Relaxed point defects in Hf7ZrO16 (P-1)

Each is one defect in a periodic cell, named by the atoms that it adds and removes. Nearby atoms may have rearranged, and its site needn't be the most stable one. Unless it was free, the lattice is the bulk crystal's, which may come from another functional.

Tc in place of one Zr atom (Hf56O128TcZr7, charge +2, atomic moments summing to 1 μB), relaxed in r2SCAN:
192
Lattice="10.6818 -8.2092 -0.0072 11.4307 4.288 -7.9529 1.2089 12.1643 7.9469" pbc="T T T"
O 18.452 0.013 -6.851
O 13.102 4.14 -6.846
Hf 19.579 -1.692 -6.25
Zr 14.242 2.403 -6.237
O 16.473 2.019 -6.082
O 11.129 6.169 -6.068
O 19.896 -3.771 -5.864
O 14.538 0.299 -5.866
Hf 16.749 -0.078 -5.711
Hf 11.406 4.05 -5.697
O 17.886 -1.765 -5.093
O 12.523 2.344 -5.084
O 17.202 -4.502 -4.852
O 11.849 -0.414 -4.86
O 20.347 -0.393 -4.865
O 15.029 3.71 -4.854
Hf 13.79 -1.071 -4.259
Hf 16.959 3.048 -4.263
Hf 8.459 3.049 -4.242
Hf 11.59 7.144 -4.23
O 14.729 -3.101 -4.092
O 9.402 0.989 -4.074
O 17.9 1.008 -4.098
O 12.552 5.118 -4.088
O 15.884 -0.81 -3.873
O 19.127 3.248 -3.948
O 10.539 3.3 -3.865
O 13.678 7.429 -3.904
Hf 16.831 -2.84 -3.714
Hf 11.483 1.247 -3.721
Hf 19.974 1.215 -3.693
Hf 14.644 5.37 -3.717
O 13.421 0.599 -3.12
O 8.087 4.716 -3.099
O 16.598 4.711 -3.119
O 11.228 8.819 -3.113
O 7.42 1.968 -2.859
O 15.912 1.968 -2.891
O 10.557 6.081 -2.868
O 19.061 6.057 -2.906
O 13.724 10.203 -2.905
O 12.744 -2.116 -2.844
Hf 13.864 -3.834 -2.267
Hf 8.524 0.252 -2.254
Hf 17.034 0.268 -2.274
Hf 11.685 4.374 -2.264
Hf 20.193 4.39 -2.259
Hf 14.845 8.488 -2.272
O 10.771 -0.139 -2.073
O 5.395 4.007 -2.094
O 13.895 4 -2.112
O 8.576 8.104 -2.135
O 17.055 8.097 -2.125
O 11.726 12.231 -2.125
O 14.143 -5.921 -1.88
O 8.824 -1.825 -1.88
O 17.331 -1.807 -1.876
O 11.956 2.282 -1.87
O 20.472 2.302 -1.894
O 15.135 6.403 -1.906
Hf 11.02 -2.234 -1.737
Zr 5.684 1.892 -1.729
Zr 14.199 1.901 -1.744
Hf 8.848 5.998 -1.718
Hf 17.353 6.009 -1.74
Zr 12.015 10.127 -1.726
O 12.155 -3.908 -1.124
O 6.82 0.172 -1.107
O 15.346 0.181 -1.112
O 9.977 4.285 -1.119
O 18.49 4.299 -1.136
O 13.153 8.398 -1.129
O 11.471 -6.618 -0.883
O 6.13 -2.55 -0.863
O 14.623 -2.549 -0.864
O 17.802 1.565 -0.901
O 12.447 5.665 -0.883
O 20.961 5.686 -0.899
O 15.611 9.784 -0.904
O 9.284 1.508 -0.83
Hf 8.073 -3.193 -0.265
Hf 2.719 0.918 -0.263
Hf 11.249 0.934 -0.295
Hf 5.895 5.007 -0.27
Hf 14.388 5.018 -0.277
Hf 9.054 9.131 -0.27
Hf 17.551 9.131 -0.287
Hf 12.21 13.241 -0.26
O 9.03 -5.205 -0.111
O 3.676 -1.132 -0.138
O 6.836 2.98 -0.091
O 15.335 2.976 -0.101
O 9.997 7.09 -0.137
O 18.509 7.097 -0.149
O 13.159 11.204 -0.108
O 12.142 -1.189 0.015
O 10.181 -2.91 0.13
O 13.317 1.103 0.096
O 4.808 1.153 0.136
O 7.98 5.253 0.094
O 16.484 5.258 0.067
O 11.145 9.369 0.116
O 19.647 9.389 0.115
O 14.299 13.489 0.077
Hf 17.433 3.227 0.247
Hf 11.101 -4.95 0.257
Hf 5.76 -0.887 0.269
Hf 14.309 -0.883 0.259
Hf 8.926 3.22 0.259
Hf 12.093 7.334 0.256
Hf 20.597 7.352 0.259
Hf 15.25 11.445 0.252
O 7.734 -1.528 0.887
O 10.862 2.545 0.875
O 2.322 2.602 0.916
O 5.511 6.665 0.901
O 14.029 6.677 0.867
O 8.692 10.786 0.871
O 17.195 10.8 0.851
O 11.855 14.905 0.874
O 10.25 -0.259 1.133
O 4.832 3.942 1.113
O 13.327 3.92 1.092
O 7.984 8.055 1.092
O 16.492 8.067 1.088
O 11.156 12.159 1.098
Tc 11.337 -1.81 1.743
Hf 5.963 2.231 1.715
Hf 14.473 2.238 1.714
Zr 9.137 6.34 1.719
Zr 17.636 6.352 1.712
Hf 12.289 10.454 1.713
O 8.19 1.817 1.863
O 11.356 5.948 1.866
O 2.77 5.973 1.887
O 5.993 10.052 1.871
O 14.501 10.065 1.866
O 9.184 14.176 1.879
O 11.562 -3.79 2.087
O 6.274 0.146 2.102
O 14.754 0.139 2.102
O 9.433 4.222 2.086
O 17.924 4.242 2.08
O 12.586 8.364 2.087
Hf 8.46 -0.221 2.245
Hf 11.64 3.863 2.248
Hf 14.796 7.981 2.241
Hf 3.15 3.862 2.255
Hf 6.309 7.981 2.258
Hf 9.46 12.082 2.253
O 9.761 -2.006 2.748
O 12.737 2.113 2.83
O 4.263 2.17 2.865
O 7.42 6.276 2.874
O 15.914 6.279 2.862
O 10.589 10.387 2.865
O 12.037 -0.653 2.997
O 6.749 3.522 3.079
O 15.219 3.523 3.091
O 9.909 7.657 3.092
Hf 8.674 2.869 3.693
Hf 3.401 6.98 3.717
Hf 11.848 6.994 3.686
Hf 6.493 11.087 3.693
O 9.645 0.813 3.826
O 12.784 4.933 3.843
O 4.29 4.952 3.832
O 7.437 9.052 3.855
O 10.771 3.12 4.09
O 5.43 7.236 4.093
O 13.923 7.247 4.081
O 8.584 11.346 4.086
Hf 6.38 5.182 4.238
Hf 14.866 5.201 4.235
Hf 9.529 9.315 4.237
Hf 11.688 1.152 4.273
O 8.31 4.52 4.837
O 2.934 8.637 4.807
O 11.472 8.657 4.846
O 6.118 12.749 4.836
O 10.797 5.912 5.059
O 5.436 10.009 5.072
Hf 11.922 4.238 5.699
Hf 6.576 8.323 5.697
O 8.782 7.955 5.848
O 3.435 12.044 5.867
O 12.211 2.134 6.047
O 6.86 6.226 6.056
Zr 9.078 5.849 6.213
Hf 3.74 9.942 6.216
O 10.23 4.135 6.844
O 4.858 8.237 6.817

Tc in place of one Zr atom (Hf28O64TcZr3, charge +3), loosely relaxed in HSE06:
96
Lattice="5.1109 -3.9382 -7.9499 -6.3198 -8.2262 0.003 -5.5709 4.271 -7.9427" pbc="T T T"
O -4.483 -5.249 -14.967
O -1.239 -1.206 -15.005
O -7.073 -5.975 -13.981
O -3.941 -1.898 -13.941
Hf -3.576 -4.032 -13.625
Hf -0.453 0.107 -13.621
O -2.523 -5.733 -13.036
O 0.627 -1.617 -13.031
Hf -6.654 -5.059 -12.119
Hf -3.336 -0.918 -12.138
O -5.681 -7.072 -12
O -2.47 -2.964 -11.999
O -4.569 -4.737 -11.886
O -1.332 -0.671 -11.788
Hf -3.585 -6.823 -11.674
Hf -0.377 -2.727 -11.653
O -1.624 -7.467 -11.087
O 1.542 -3.359 -11.066
O -6.986 -3.321 -11.089
O -3.858 0.756 -11.102
O -7.664 -6.105 -10.781
O -4.467 -1.963 -10.81
Hf -6.521 -7.819 -10.174
Hf -3.383 -3.702 -10.192
O -6.488 0.064 -10.05
O -4.329 -8.183 -10.039
O -9.649 -4.052 -10.035
O -1.109 -4.115 -9.989
O -3.095 -5.786 -9.882
O 0.074 -1.688 -9.808
Hf -0.896 -6.216 -9.718
Zr -6.193 -2.056 -9.66
Zr 2.305 -2.059 -9.675
Hf -3.051 2.032 -9.652
O 0.245 -7.894 -9.123
O -5.096 -3.792 -9.084
O -1.95 0.318 -9.092
O 3.448 -3.769 -9.05
O -5.776 -6.524 -8.796
O -2.618 -2.454 -8.778
Hf -3.838 -7.156 -8.214
Hf -9.166 -3.017 -8.173
Hf -0.657 -3.004 -8.241
Hf -5.995 1.049 -8.198
O -8.235 -5.084 -8.071
O -2.89 -9.198 -8.04
O -5.061 -0.978 -8.034
O -1.738 -6.889 -7.877
O -3.914 1.3 -7.856
O 0.249 -5.226 -7.821
O 1.419 -2.887 -7.84
O -7.077 -2.803 -7.808
Hf -0.808 -8.931 -7.735
Hf -6.137 -4.852 -7.678
Hf -2.972 -0.738 -7.683
Hf 2.456 -4.84 -7.648
O -4.166 -5.485 -7.075
O -1.035 -1.396 -7.087
O -1.647 -4.252 -6.852
O -4.877 -8.252 -6.829
O -10.206 -4.091 -6.809
O -7.024 -0.009 -6.806
Hf -3.746 -9.928 -6.222
Zr -9.083 -5.845 -6.22
Tc -0.536 -5.769 -6.189
Hf -5.921 -1.737 -6.224
O -6.86 -6.233 -6.068
O -3.71 -2.137 -6.074
O -0.31 -7.585 -5.975
O -2.461 0.265 -5.861
O -5.613 -3.824 -5.846
O 2.915 -3.788 -5.828
Hf -3.443 -4.169 -5.722
Hf -0.255 -0.1 -5.698
O -2.072 -5.929 -5.272
O 0.841 -1.842 -5.115
O 0.097 -4.651 -4.979
O -2.985 -8.624 -4.838
O -8.298 -4.554 -4.836
O -5.144 -0.454 -4.838
Hf -6.371 -5.21 -4.266
Hf -3.221 -1.085 -4.246
O -5.446 -7.255 -4.076
O -2.248 -3.151 -4.115
O -4.169 -5.032 -3.965
O -1.119 -0.842 -3.846
Hf -3.382 -7.045 -3.621
Hf -0.204 -2.78 -3.65
O -7.408 -6.264 -2.858
O -4.242 -2.162 -2.846
Hf -6.306 -7.945 -2.241
Hf -3.127 -3.846 -2.249
O -2.85 -5.934 -1.859
O 0.335 -1.814 -1.884
O -5.525 -6.654 -0.87
O -2.377 -2.579 -0.838

Tc in place of one Zr atom (Hf28O64TcZr3, charge +2, atomic moments summing to 0.9 μB), loosely relaxed in HSE06:
96
Lattice="5.1109 -3.9382 -7.9499 -6.3198 -8.2262 0.003 -5.5709 4.271 -7.9427" pbc="T T T"
O -4.464 -5.286 -14.979
O -1.263 -1.214 -15.004
O -7.095 -6.014 -13.994
O -4.025 -1.914 -13.988
Hf -3.637 -4.033 -13.63
Hf -0.471 0.097 -13.629
O -2.533 -5.732 -13.036
O 0.625 -1.619 -13.034
Hf -6.632 -5.035 -12.162
Hf -3.382 -0.918 -12.162
O -5.674 -7.069 -12.014
O -2.495 -2.95 -12.027
O -4.54 -4.757 -11.842
O -1.348 -0.664 -11.801
Hf -3.575 -6.818 -11.658
Hf -0.394 -2.717 -11.658
O -1.617 -7.462 -11.07
O 1.535 -3.353 -11.069
O -6.987 -3.349 -11.059
O -3.85 0.753 -11.095
O -7.654 -6.101 -10.79
O -4.47 -1.968 -10.801
Hf -6.524 -7.804 -10.185
Hf -3.377 -3.702 -10.195
O -4.325 -8.178 -10.035
O -9.65 -4.06 -10.041
O -1.126 -4.098 -10.016
O -6.49 0.054 -10.046
O -3.077 -5.787 -9.85
O 0.071 -1.682 -9.819
Hf -0.876 -6.199 -9.685
Zr -6.201 -2.062 -9.659
Zr 2.307 -2.052 -9.682
Hf -3.046 2.036 -9.665
O 0.253 -7.889 -9.102
O -5.086 -3.791 -9.075
O 3.443 -3.769 -9.058
O -1.942 0.32 -9.089
O -5.768 -6.524 -8.791
O -2.613 -2.461 -8.769
Hf -3.826 -7.153 -8.205
Hf -9.176 -3.031 -8.191
Hf -0.646 -3.027 -8.238
Hf -6.005 1.05 -8.196
O -8.229 -5.089 -8.071
O -2.876 -9.174 -8.037
O -5.064 -0.977 -8.026
O 0.246 -5.154 -7.908
O -3.916 1.299 -7.86
O -1.708 -6.871 -7.835
O -7.078 -2.807 -7.814
O 1.431 -2.846 -7.849
Hf -0.792 -8.904 -7.687
Hf -6.132 -4.848 -7.676
Hf 2.419 -4.835 -7.674
Hf -2.967 -0.742 -7.682
O -4.162 -5.48 -7.072
O -1.029 -1.4 -7.088
O -4.872 -8.246 -6.823
O -1.624 -4.231 -6.798
O -10.216 -4.108 -6.82
O -7.055 -0.009 -6.811
Hf -3.747 -9.936 -6.227
Zr -9.085 -5.842 -6.223
Tc -0.55 -5.762 -6.196
Hf -5.936 -1.729 -6.22
O -6.861 -6.231 -6.065
O -3.708 -2.141 -6.067
O -0.336 -7.732 -5.873
O -2.463 0.266 -5.864
O -5.617 -3.821 -5.846
O 2.881 -3.807 -5.845
Hf -3.426 -4.186 -5.705
Hf -0.257 -0.102 -5.698
O -2.12 -5.977 -5.227
O 0.839 -1.843 -5.119
O 0.132 -4.635 -4.945
O -3.001 -8.663 -4.823
O -8.301 -4.55 -4.832
O -5.149 -0.448 -4.842
Hf -6.369 -5.201 -4.258
Hf -3.222 -1.087 -4.246
O -5.435 -7.248 -4.08
O -2.259 -3.142 -4.098
O -4.191 -5.008 -3.947
O -1.119 -0.841 -3.855
Hf -3.349 -7.029 -3.671
Hf -0.204 -2.804 -3.668
O -7.406 -6.265 -2.862
O -4.248 -2.156 -2.843
Hf -6.292 -7.943 -2.239
Hf -3.132 -3.85 -2.246
O -2.852 -5.939 -1.874
O 0.328 -1.821 -1.891
O -5.531 -6.655 -0.859
O -2.376 -2.574 -0.852

Tc in place of one Zr atom (Hf28O64TcZr3, charge +1, atomic moments summing to 1.9 μB), loosely relaxed in HSE06:
96
Lattice="5.1109 -3.9382 -7.9499 -6.3198 -8.2262 0.003 -5.5709 4.271 -7.9427" pbc="T T T"
O -4.436 -5.315 -14.998
O -1.274 -1.22 -15.004
O -7.096 -6.038 -14
O -4.058 -1.921 -14.031
Hf -3.65 -4.042 -13.629
Hf -0.487 0.085 -13.631
O -2.526 -5.736 -13.033
O 0.627 -1.62 -13.033
Hf -6.613 -5.032 -12.173
Hf -3.454 -0.913 -12.188
O -2.514 -2.947 -12.05
O -5.665 -7.069 -12.02
O -4.517 -4.777 -11.812
O -1.365 -0.662 -11.813
Hf -0.412 -2.704 -11.662
Hf -3.564 -6.817 -11.646
O -1.614 -7.464 -11.053
O 1.527 -3.351 -11.068
O -3.831 0.751 -11.079
O -6.978 -3.362 -11.05
O -7.655 -6.103 -10.798
O -4.465 -1.981 -10.782
Hf -6.532 -7.802 -10.196
Hf -3.369 -3.696 -10.195
O -4.32 -8.173 -10.034
O -9.649 -4.075 -10.048
O -1.14 -4.083 -10.036
O -6.498 0.047 -10.033
O -3.056 -5.79 -9.821
O 0.072 -1.674 -9.831
Hf -0.856 -6.18 -9.672
Zr -6.199 -2.064 -9.661
Zr 2.311 -2.05 -9.69
Hf -3.048 2.04 -9.67
O 0.258 -7.881 -9.081
O -5.073 -3.792 -9.066
O 3.442 -3.768 -9.067
O -1.933 0.327 -9.081
O -5.761 -6.524 -8.794
O -2.603 -2.455 -8.767
Hf -3.823 -7.15 -8.202
Hf -9.173 -3.05 -8.208
Hf -0.643 -3.033 -8.228
Hf -6.007 1.056 -8.204
O -8.221 -5.091 -8.067
O -2.858 -9.158 -8.041
O 0.264 -5.114 -7.996
O -5.059 -0.976 -8.026
O -3.914 1.3 -7.859
O -1.684 -6.861 -7.785
O -7.073 -2.811 -7.82
O 1.44 -2.813 -7.85
Hf -0.773 -8.929 -7.672
Hf -6.123 -4.845 -7.673
Hf 2.398 -4.824 -7.685
Hf -2.961 -0.74 -7.681
O -4.157 -5.48 -7.069
O -1.018 -1.389 -7.086
O -4.865 -8.239 -6.826
O -1.612 -4.184 -6.778
O -10.221 -4.119 -6.828
O -7.065 -0.013 -6.821
Hf -3.739 -9.933 -6.23
Zr -9.085 -5.837 -6.222
Tc -0.581 -5.804 -6.25
Hf -5.933 -1.724 -6.221
O -6.855 -6.227 -6.063
O -3.7 -2.133 -6.063
O 2.872 -3.805 -5.86
O -2.463 0.274 -5.865
O -0.291 -7.836 -5.846
O -5.616 -3.817 -5.847
Hf -3.402 -4.192 -5.693
Hf -0.25 -0.097 -5.693
O -2.165 -5.934 -5.158
O 0.866 -1.81 -5.108
O 0.147 -4.594 -4.874
O -2.977 -8.652 -4.84
O -8.299 -4.542 -4.832
O -5.151 -0.439 -4.846
Hf -6.362 -5.194 -4.252
Hf -3.217 -1.084 -4.246
O -5.418 -7.237 -4.083
O -2.271 -3.129 -4.085
O -4.218 -4.978 -3.922
O -1.117 -0.839 -3.871
Hf -3.323 -7.003 -3.701
Hf -0.188 -2.858 -3.713
O -7.403 -6.273 -2.871
O -4.255 -2.152 -2.846
Hf -6.285 -7.964 -2.253
Hf -3.131 -3.85 -2.246
O -2.852 -5.942 -1.883
O 0.326 -1.834 -1.897
O -5.529 -6.669 -0.866
O -2.378 -2.566 -0.86

Tc in place of one Zr atom (Hf28O64TcZr3, atomic moments summing to 2.9 μB), relaxed in HSE06:
96
Lattice="5.1109 -3.9382 -7.9499 -6.3198 -8.2262 0.003 -5.5709 4.271 -7.9427" pbc="T T T"
O -1.201 -1.189 -15.058
O -4.41 -5.305 -15.013
O -7.075 -6.024 -14.004
O -3.686 -1.952 -14.011
Hf -3.623 -3.996 -13.639
Hf -0.482 0.087 -13.642
O -2.509 -5.73 -13.033
O 0.633 -1.623 -13.035
Hf -6.593 -5.011 -12.189
Hf -3.44 -0.953 -12.217
O -5.657 -7.061 -12.024
O -2.479 -2.984 -11.982
O -4.509 -4.77 -11.813
O -1.347 -0.672 -11.822
Hf -3.558 -6.797 -11.653
Hf -0.403 -2.707 -11.65
O 1.532 -3.356 -11.063
O -3.825 0.745 -11.1
O -1.628 -7.462 -11.037
O -6.988 -3.364 -11.045
O -7.651 -6.101 -10.815
O -4.467 -1.997 -10.796
Hf -6.529 -7.802 -10.211
Hf -3.359 -3.699 -10.185
O -4.326 -8.176 -10.035
O -9.66 -4.087 -10.033
O -1.128 -4.09 -10.013
O -6.498 0.037 -10.05
O -3.062 -5.784 -9.82
O 0.078 -1.676 -9.821
Hf -0.847 -6.169 -9.655
Zr -6.194 -2.065 -9.674
Zr 2.308 -2.066 -9.667
Hf -3.048 2.03 -9.694
O 0.258 -7.867 -9.065
O -5.074 -3.791 -9.06
O 3.432 -3.778 -9.06
O -1.926 0.329 -9.092
O -5.774 -6.521 -8.804
O -2.591 -2.43 -8.788
Hf -3.843 -7.158 -8.209
Hf -0.637 -3.052 -8.212
Hf -9.17 -3.046 -8.203
Hf -5.996 1.067 -8.223
O -8.217 -5.091 -8.07
O -2.861 -9.167 -8.039
O 0.275 -5.122 -7.999
O -5.04 -0.979 -8.047
O -3.901 1.303 -7.869
O -1.742 -6.872 -7.794
O -7.068 -2.81 -7.826
O 1.438 -2.814 -7.828
Hf -0.755 -8.92 -7.653
Hf -6.131 -4.844 -7.677
Hf -2.955 -0.737 -7.69
Hf 2.379 -4.863 -7.636
O -4.188 -5.485 -7.069
O -1.018 -1.385 -7.084
O -4.873 -8.239 -6.827
O -10.199 -4.106 -6.813
O -1.72 -4.121 -6.802
O -7.029 -0.03 -6.845
Tc -0.799 -5.776 -6.277
Hf -3.727 -9.932 -6.229
Zr -9.082 -5.834 -6.227
Hf -5.927 -1.714 -6.228
O -6.864 -6.228 -6.056
O -3.718 -2.121 -6.064
O -0.242 -7.822 -5.866
O 2.909 -3.779 -5.858
O -2.466 0.275 -5.864
O -5.634 -3.815 -5.844
Hf -3.473 -4.186 -5.666
Hf -0.255 -0.1 -5.688
O -2.312 -5.903 -5.076
O 0.869 -1.809 -5.113
O 0.159 -4.624 -4.918
O -2.973 -8.643 -4.844
O -8.307 -4.538 -4.827
O -5.148 -0.432 -4.844
Hf -6.386 -5.193 -4.23
Hf -3.218 -1.086 -4.245
O -5.437 -7.248 -4.074
O -2.288 -3.137 -4.087
O -4.291 -4.953 -3.867
O -1.123 -0.853 -3.878
Hf -3.357 -7.003 -3.682
Hf -0.173 -2.906 -3.749
O -7.415 -6.282 -2.86
O -4.262 -2.154 -2.852
Hf -6.305 -7.982 -2.236
Hf -3.135 -3.85 -2.246
O -2.859 -5.942 -1.878
O 0.328 -1.851 -1.921
O -5.53 -6.671 -0.861
O -2.365 -2.57 -0.871

Tc in place of one Zr atom (Hf28O64TcZr3, charge -1), loosely relaxed in HSE06:
96
Lattice="5.1109 -3.9382 -7.9499 -6.3198 -8.2262 0.003 -5.5709 4.271 -7.9427" pbc="T T T"
O -4.394 -5.303 -15.043
O -1.264 -1.206 -15.016
O -3.971 -1.929 -14.057
O -7.102 -6.057 -14.007
Hf -3.662 -4.016 -13.638
Hf -0.501 0.085 -13.638
O -2.524 -5.729 -13.04
O 0.63 -1.613 -13.034
Hf -6.59 -5.017 -12.197
Hf -3.499 -0.904 -12.208
O -2.515 -2.942 -12.05
O -5.654 -7.056 -12.025
O -4.495 -4.772 -11.793
O -1.358 -0.653 -11.817
Hf -0.421 -2.691 -11.657
Hf -3.551 -6.798 -11.64
O -1.62 -7.451 -11.055
O 1.521 -3.346 -11.065
O -6.977 -3.373 -11.034
O -3.801 0.763 -11.044
O -7.652 -6.101 -10.801
O -4.472 -1.986 -10.779
Hf -6.529 -7.788 -10.2
Hf -3.358 -3.683 -10.203
O -1.166 -4.06 -10.06
O -4.31 -8.17 -10.034
O -9.655 -4.081 -10.029
O -6.496 0.047 -10.022
O -3.055 -5.774 -9.817
O 0.081 -1.66 -9.837
Zr -6.201 -2.06 -9.667
Zr 2.308 -2.057 -9.674
Hf -3.04 2.054 -9.667
Hf -0.846 -6.162 -9.641
O 0.272 -7.876 -9.089
O -5.059 -3.779 -9.056
O 3.431 -3.768 -9.065
O -1.91 0.347 -9.06
O -5.757 -6.509 -8.804
O -2.594 -2.414 -8.791
Hf -3.809 -7.158 -8.207
O 0.295 -5.075 -8.156
Hf -0.647 -3.054 -8.211
Hf -9.173 -3.041 -8.218
Hf -6.008 1.072 -8.208
O -8.211 -5.083 -8.058
O -2.866 -9.186 -8.034
O -5.047 -0.97 -8.027
O -1.72 -6.928 -7.85
O -3.907 1.31 -7.851
O -7.065 -2.803 -7.828
O 1.434 -2.789 -7.823
Hf -0.76 -8.897 -7.658
Hf -6.11 -4.834 -7.672
Hf 2.34 -4.833 -7.672
Hf -2.948 -0.729 -7.674
O -4.165 -5.48 -7.078
O -1.008 -1.37 -7.077
O -4.858 -8.225 -6.823
O -10.215 -4.11 -6.825
O -1.647 -4.114 -6.809
O -7.054 -0.01 -6.83
Tc -0.585 -5.81 -6.3
Hf -3.733 -9.933 -6.225
Zr -9.079 -5.823 -6.219
Hf -5.927 -1.714 -6.222
O -6.852 -6.215 -6.058
O -3.696 -2.113 -6.061
O -5.622 -3.807 -5.853
O 2.87 -3.797 -5.86
O -2.461 0.295 -5.858
O -0.269 -7.955 -5.821
Hf -3.364 -4.216 -5.688
Hf -0.244 -0.086 -5.688
O -2.26 -5.905 -5.089
O 0.884 -1.767 -5.083
O -5.152 -0.423 -4.851
O -2.965 -8.651 -4.843
O -8.303 -4.531 -4.83
O 0.2 -4.518 -4.818
Hf -6.357 -5.176 -4.241
Hf -3.214 -1.082 -4.245
O -5.418 -7.217 -4.076
O -2.266 -3.107 -4.075
O -4.262 -4.932 -3.885
O -1.12 -0.815 -3.872
Hf -3.309 -6.965 -3.73
Hf -0.162 -2.885 -3.725
O -7.41 -6.265 -2.863
O -4.262 -2.154 -2.871
Hf -3.133 -3.841 -2.253
Hf -6.285 -7.963 -2.246
O -2.847 -5.936 -1.891
O 0.329 -1.824 -1.88
O -5.532 -6.668 -0.859
O -2.37 -2.555 -0.872

Tc in place of one Zr atom (Hf28O64TcZr3, charge -2, atomic moments summing to 1 μB), loosely relaxed in HSE06:
96
Lattice="5.1109 -3.9382 -7.9499 -6.3198 -8.2262 0.003 -5.5709 4.271 -7.9427" pbc="T T T"
O -4.37 -5.299 -15.057
O -1.208 -1.185 -15.055
O -7.093 -6.057 -14.01
O -3.706 -1.958 -14.031
Hf -3.639 -4.003 -13.639
Hf -0.499 0.083 -13.641
O -2.51 -5.731 -13.039
O 0.635 -1.615 -13.031
Hf -6.574 -5.002 -12.21
Hf -3.5 -0.924 -12.226
O -5.649 -7.051 -12.028
O -2.495 -2.972 -12.003
O -4.483 -4.774 -11.783
O -1.354 -0.661 -11.821
Hf -3.543 -6.787 -11.637
Hf -0.42 -2.692 -11.645
O 1.519 -3.353 -11.057
O -1.626 -7.446 -11.043
O -6.983 -3.381 -11.022
O -3.8 0.76 -11.049
O -7.654 -6.103 -10.816
O -4.484 -1.999 -10.798
Hf -6.531 -7.786 -10.212
Hf -3.349 -3.682 -10.189
O -4.316 -8.172 -10.037
O -9.662 -4.09 -10.016
O -1.169 -4.06 -10.046
O -6.494 0.039 -10.034
O -3.06 -5.768 -9.81
O 0.084 -1.658 -9.831
Zr -6.199 -2.06 -9.672
Zr 2.304 -2.065 -9.657
Hf -3.039 2.047 -9.679
Hf -0.84 -6.152 -9.599
O 0.277 -7.869 -9.074
O 3.423 -3.775 -9.061
O -1.904 0.357 -9.063
O -5.056 -3.773 -9.043
O -5.772 -6.504 -8.816
O -2.584 -2.368 -8.829
Hf -3.829 -7.173 -8.212
O 0.348 -5.057 -8.228
Hf -0.64 -3.056 -8.208
Hf -9.168 -3.039 -8.212
Hf -6.001 1.075 -8.22
O -8.209 -5.084 -8.057
O -2.877 -9.212 -8.033
O -5.033 -0.972 -8.042
O -1.778 -6.979 -7.878
O -3.899 1.312 -7.854
O -7.059 -2.807 -7.825
O 1.436 -2.779 -7.801
Hf -6.113 -4.837 -7.671
Hf -2.943 -0.723 -7.68
Hf -0.752 -8.89 -7.641
Hf 2.331 -4.858 -7.643
O -4.187 -5.496 -7.078
O -1.006 -1.357 -7.079
O -1.762 -4.033 -6.876
O -4.866 -8.227 -6.819
O -10.201 -4.102 -6.812
O -7.026 -0.024 -6.843
Tc -0.75 -5.765 -6.366
Hf -3.729 -9.936 -6.222
Zr -9.075 -5.821 -6.216
Hf -5.917 -1.709 -6.229
O -6.857 -6.213 -6.051
O -3.713 -2.099 -6.06
O 2.891 -3.784 -5.855
O -2.463 0.3 -5.854
O -0.231 -7.985 -5.822
O -5.62 -3.81 -5.849
Hf -3.395 -4.222 -5.681
Hf -0.251 -0.084 -5.68
O 0.883 -1.76 -5.079
O -2.339 -5.887 -5.03
O 0.211 -4.511 -4.859
O -2.96 -8.645 -4.846
O -8.305 -4.526 -4.825
O -5.154 -0.417 -4.845
Hf -6.37 -5.173 -4.223
Hf -3.219 -1.086 -4.241
O -5.432 -7.226 -4.066
O -2.273 -3.112 -4.083
O -1.128 -0.821 -3.872
O -4.308 -4.921 -3.839
Hf -3.332 -6.967 -3.712
Hf -0.156 -2.91 -3.743
O -7.417 -6.268 -2.854
O -4.27 -2.167 -2.883
Hf -3.139 -3.845 -2.258
Hf -6.297 -7.971 -2.234
O -2.848 -5.94 -1.879
O 0.33 -1.831 -1.889
O -5.532 -6.673 -0.853
O -2.359 -2.563 -0.877
